Relaxed structures from a DFT study of the Σ11 (113)[1-10] symmetric tilt grain boundary in rock-salt TaC

They can include metastable forms and reference structures, such as a clean host or a free molecule. Learned potentials proposed many of the starting structures, and made any amorphous part.

One form of the boundary (TaC), relaxed in r2SCAN:
{"group": "Cmcm", "cell": {"a": 3.155, "b": 10.464, "c": 29.804}, "sites": [["C", "4a", 0, 0, 0], ["C", "8f", 0, 0.0896, 0.1817], ["C", "8f", 0, 0.1794, 0.6351], ["C", "8f", 0, 0.2722, 0.0449], ["C", "8f", 0, 0.3654, 0.2255], ["C", "8f", 0, 0.4547, 0.5904], ["Ta", "4c", 0, 0.0027, 0.25], ["Ta", "8f", 0, 0.0926, 0.5686], ["Ta", "8f", 0, 0.183, 0.1123], ["Ta", "8f", 0, 0.2743, 0.698], ["Ta", "8f", 0, 0.3633, 0.522], ["Ta", "8f", 0, 0.4567, 0.159]]}

One form of the boundary (54 C and 54 Ta atoms), relaxed in r2SCAN:
108
Lattice="4.7325 5.232 0 -4.7325 5.232 0 0 0 24.4769" pbc="T T T"
C -2.361 2.632 0.327
C 0.791 2.633 0.326
C -0.793 7.857 0.316
Ta -0.781 4.046 1.03
Ta 2.377 4.044 1.041
Ta 0.772 9.269 1.05
C -2.355 5.483 1.675
C 0.781 5.482 1.672
C 3.944 5.491 1.672
Ta 0.788 1.681 2.33
Ta -0.782 6.94 2.345
Ta 2.363 6.903 2.328
C -0.786 3.133 3.02
C 2.357 3.126 3.001
C 0.801 8.356 3.008
Ta 3.943 4.601 3.637
Ta -2.386 4.548 3.73
Ta 0.818 4.541 3.745
C -0.788 5.896 4.369
C -3.923 5.964 4.414
C 2.349 5.962 4.42
Ta -0.788 2.126 4.905
Ta -2.354 7.38 4.885
Ta 0.778 7.38 4.881
C -2.388 3.622 5.708
C 0.81 3.607 5.725
C -0.784 7.652 6.397
Ta -3.944 5.069 6.458
Ta -0.791 5.088 6.468
Ta 2.365 5.064 6.454
C -2.345 3.589 7.162
C 0.765 3.604 7.179
C -0.789 8.85 7.215
Ta -2.376 7.342 7.938
Ta 0.798 7.346 7.947
Ta -0.793 2.132 8.016
C -3.94 5.936 8.498
C -0.793 5.896 8.539
C 2.361 5.935 8.503
Ta 3.943 4.553 9.133
Ta -2.376 4.504 9.18
Ta 0.796 4.513 9.18
C -0.79 3.114 9.89
C 2.357 3.094 9.883
C 0.796 8.329 9.895
Ta -0.786 6.905 10.53
Ta 0.763 1.646 10.56
Ta 2.388 6.876 10.563
C 3.938 5.445 11.226
C -2.363 5.465 11.216
C 0.787 5.459 11.22
Ta -0.791 4.009 11.853
Ta 2.369 4.017 11.888
Ta 0.785 9.274 11.878
C 0.793 2.607 12.554
C -0.791 7.831 12.564
C 2.361 7.832 12.565
Ta -0.772 1.195 13.288
Ta -2.377 6.42 13.28
Ta 0.781 6.418 13.268
C -3.944 4.973 13.91
C -0.781 4.982 13.91
C 2.355 4.981 13.913
Ta 0.782 3.524 14.584
Ta -2.363 3.561 14.567
Ta -0.788 8.783 14.569
C -0.801 2.108 15.246
C -2.357 7.338 15.24
C 0.786 7.331 15.258
Ta -3.943 5.863 15.876
Ta -0.818 5.923 15.984
Ta 2.386 5.916 15.969
C 0.788 4.568 16.607
C -2.349 4.502 16.658
C 3.923 4.5 16.652
Ta -0.778 3.084 17.119
Ta 2.354 3.084 17.124
Ta 0.788 8.338 17.144
C 2.388 6.842 17.947
C -0.81 6.857 17.964
C 0.784 2.812 18.635
Ta -2.365 5.4 18.693
Ta 0.791 5.376 18.706
Ta 3.944 5.395 18.696
C -0.765 6.86 19.418
C 2.345 6.875 19.401
C 0.789 1.614 19.453
Ta -0.798 3.118 20.185
Ta 2.376 3.122 20.176
Ta 0.793 8.332 20.254
C -2.361 4.529 20.741
C 3.94 4.528 20.737
C 0.793 4.568 20.778
Ta -3.943 5.911 21.371
Ta -0.796 5.951 21.419
Ta 2.376 5.96 21.418
C -0.796 2.135 22.133
C 0.79 7.35 22.128
C -2.357 7.37 22.122
Ta -2.388 3.588 22.801
Ta 0.786 3.559 22.769
Ta -0.763 8.818 22.798
C -3.938 5.019 23.464
C -0.787 5.005 23.459
C 2.363 4.999 23.455
Ta -0.785 1.19 24.116
Ta -2.369 6.447 24.126
Ta 0.791 6.455 24.092

One form of the boundary (36 C and 36 Ta atoms), relaxed in r2SCAN:
72
Lattice="6.31 0 0 1.5775 5.232 0 0 0 24.4997" pbc="T T T"
C 3.15 5.223 0.269
C 6.297 5.228 0.276
Ta 3.148 1.41 0.983
Ta 6.293 1.4 0.999
C 1.567 2.85 1.63
C 4.72 2.849 1.64
Ta 3.149 4.305 2.285
Ta 6.296 4.285 2.274
C 3.151 0.499 2.975
C 6.295 0.487 2.975
Ta 1.564 1.979 3.578
Ta 4.732 1.908 3.705
C 3.146 3.283 4.334
C 6.302 3.321 4.374
Ta 4.728 4.722 4.841
Ta 1.564 4.726 4.852
C 4.699 0.996 5.704
C 3.156 5.088 6.335
Ta 6.301 2.466 6.429
Ta 3.174 2.56 6.476
C 4.715 1.022 7.15
C 1.606 1.055 7.153
Ta 4.735 4.731 7.903
Ta 1.591 4.781 7.899
C 3.167 3.313 8.517
C 6.32 3.36 8.477
Ta 1.578 1.961 9.117
Ta 4.751 1.897 9.154
C 3.172 0.504 9.848
C 6.312 0.511 9.86
Ta 3.162 4.312 10.488
Ta 6.325 4.274 10.557
C 1.593 2.856 11.188
C 4.737 2.864 11.183
Ta 3.165 1.439 11.847
Ta 6.316 1.433 11.869
C 1.591 0.004 12.526
C 4.738 0.009 12.519
Ta 1.594 3.832 13.249
Ta 4.74 3.822 13.233
C 3.167 2.383 13.89
C 6.32 2.383 13.88
Ta 1.591 0.947 14.524
Ta 4.739 0.927 14.535
C 1.593 4.745 15.225
C 4.737 4.733 15.225
Ta 6.323 3.253 15.828
Ta 3.156 3.324 15.955
C 1.586 1.911 16.624
C 4.742 1.949 16.584
Ta 3.16 0.51 17.091
Ta 6.324 0.506 17.101
C 3.188 4.236 17.954
C 4.731 0.144 18.584
Ta 4.714 2.672 18.726
Ta 1.587 2.766 18.679
C 3.173 4.21 19.4
C 6.281 4.177 19.403
Ta 6.297 0.451 20.148
Ta 3.153 0.501 20.152
C 1.568 1.872 20.726
C 4.721 1.919 20.767
Ta 3.137 3.335 21.404
Ta 6.31 3.271 21.367
C 1.576 4.721 22.11
C 4.715 4.728 22.098
Ta 4.726 0.92 22.738
Ta 1.562 0.958 22.807
C 3.15 2.368 23.433
C 6.294 2.376 23.437
Ta 1.572 3.799 24.119
Ta 4.723 3.793 24.096

One form of the boundary (TaC), relaxed in r2SCAN:
{"group": "Cmc2_1", "cell": {"a": 3.155, "b": 10.464, "c": 24.605}, "sites": [["C", "4a", 0, 0.0085, 0.2501], ["C", "4a", 0, 0.0227, 0.9906], ["C", "4a", 0, 0.1202, 0.213], ["C", "4a", 0, 0.156, 0.6528], ["C", "4a", 0, 0.2069, 0.823], ["C", "4a", 0, 0.2506, 0.4344], ["C", "4a", 0, 0.2948, 0.0446], ["C", "4a", 0, 0.4309, 0.5995], ["C", "4a", 0, 0.4723, 0.8806], ["Ta", "4a", 0, 0.0685, 0.5728], ["Ta", "4a", 0, 0.1088, 0.9085], ["Ta", "4a", 0, 0.1697, 0.3557], ["Ta", "4a", 0, 0.2056, 0.1253], ["Ta", "4a", 0, 0.2376, 0.7307], ["Ta", "4a", 0, 0.3404, 0.5161], ["Ta", "4a", 0, 0.3886, 0.9627], ["Ta", "4a", 0, 0.4296, 0.3052], ["Ta", "4a", 0, 0.4799, 0.1828]]}

The cleaved cell (22 C and 22 Ta atoms), relaxed in r2SCAN with forces of up to 0.11 eV/Å left:
44
Lattice="3.155 0 0 1.5775 5.232 0 0 0 42.8038" pbc="T T F"
Ta 1.578 5.191 7.083
C 3.156 3.818 7.414
Ta 1.578 2.483 8.222
C 3.156 0.96 8.857
Ta 3.156 4.754 9.588
C 1.578 3.312 10.204
Ta 3.156 1.87 10.846
C 1.578 0.475 11.576
Ta 1.578 4.267 12.222
C 3.156 2.84 12.901
Ta 1.578 1.417 13.61
C 1.578 5.208 14.241
Ta 3.156 3.79 14.935
C 1.578 2.365 15.593
Ta 3.156 0.936 16.282
C 3.156 4.742 16.956
Ta 1.578 3.301 17.588
C 3.156 1.869 18.293
Ta 1.578 0.429 18.998
C 1.578 4.27 19.664
Ta 3.156 2.866 20.187
C 1.578 1.372 20.945
Ta 1.578 5.205 21.714
C 1.578 1.453 22.401
Ta 3.156 2.899 23.253
C 1.578 4.328 23.742
Ta 1.578 0.495 24.404
C 3.156 1.906 25.137
Ta 1.578 3.36 25.804
C 3.156 4.786 26.463
Ta 3.156 0.988 27.106
C 1.578 2.414 27.809
Ta 3.156 3.821 28.546
C 3.156 0.027 29.154
Ta 1.578 1.446 29.81
C 3.156 2.885 30.501
Ta 1.578 4.322 31.225
C 1.578 0.482 31.877
Ta 3.156 1.904 32.42
C 1.578 3.341 33.216
Ta 3.156 4.824 34.062
C 3.156 0.962 34.533
Ta 1.578 2.477 35.1
C 3.156 3.643 35.72

The cleaved cell (22 C and 22 Ta atoms), relaxed in r2SCAN with forces of up to 0.11 eV/Å left:
44
Lattice="3.155 0 0 1.5775 5.232 0 0 0 42.8038" pbc="T T F"
C 3.156 3.642 7.081
Ta 1.578 2.475 7.701
C 3.156 0.96 8.268
Ta 3.156 4.823 8.74
C 1.578 3.34 9.585
Ta 3.156 1.902 10.381
C 1.578 0.481 10.925
Ta 1.578 4.321 11.577
C 3.156 2.884 12.3
Ta 1.578 1.445 12.991
C 3.156 0.026 13.647
Ta 3.156 3.82 14.255
C 1.578 2.413 14.993
Ta 3.156 0.987 15.695
C 3.156 4.785 16.339
Ta 1.578 3.359 16.999
C 3.156 1.904 17.666
Ta 1.578 0.494 18.397
C 1.578 4.327 19.061
Ta 3.156 2.899 19.55
C 1.578 1.451 20.4
Ta 1.578 5.205 21.089
C 1.578 1.374 21.857
Ta 3.156 2.865 22.618
C 1.578 4.271 23.139
Ta 1.578 0.43 23.805
C 3.156 1.869 24.512
Ta 1.578 3.303 25.217
C 3.156 4.743 25.848
Ta 3.156 0.937 26.523
C 1.578 2.366 27.211
Ta 3.156 3.791 27.871
C 1.578 5.209 28.564
Ta 1.578 1.418 29.195
C 3.156 2.841 29.904
Ta 1.578 4.268 30.583
C 1.578 0.476 31.229
Ta 3.156 1.871 31.959
C 1.578 3.313 32.601
Ta 3.156 4.755 33.218
C 3.156 0.961 33.949
Ta 1.578 2.484 34.584
C 3.156 3.819 35.392
Ta 1.578 5.193 35.723
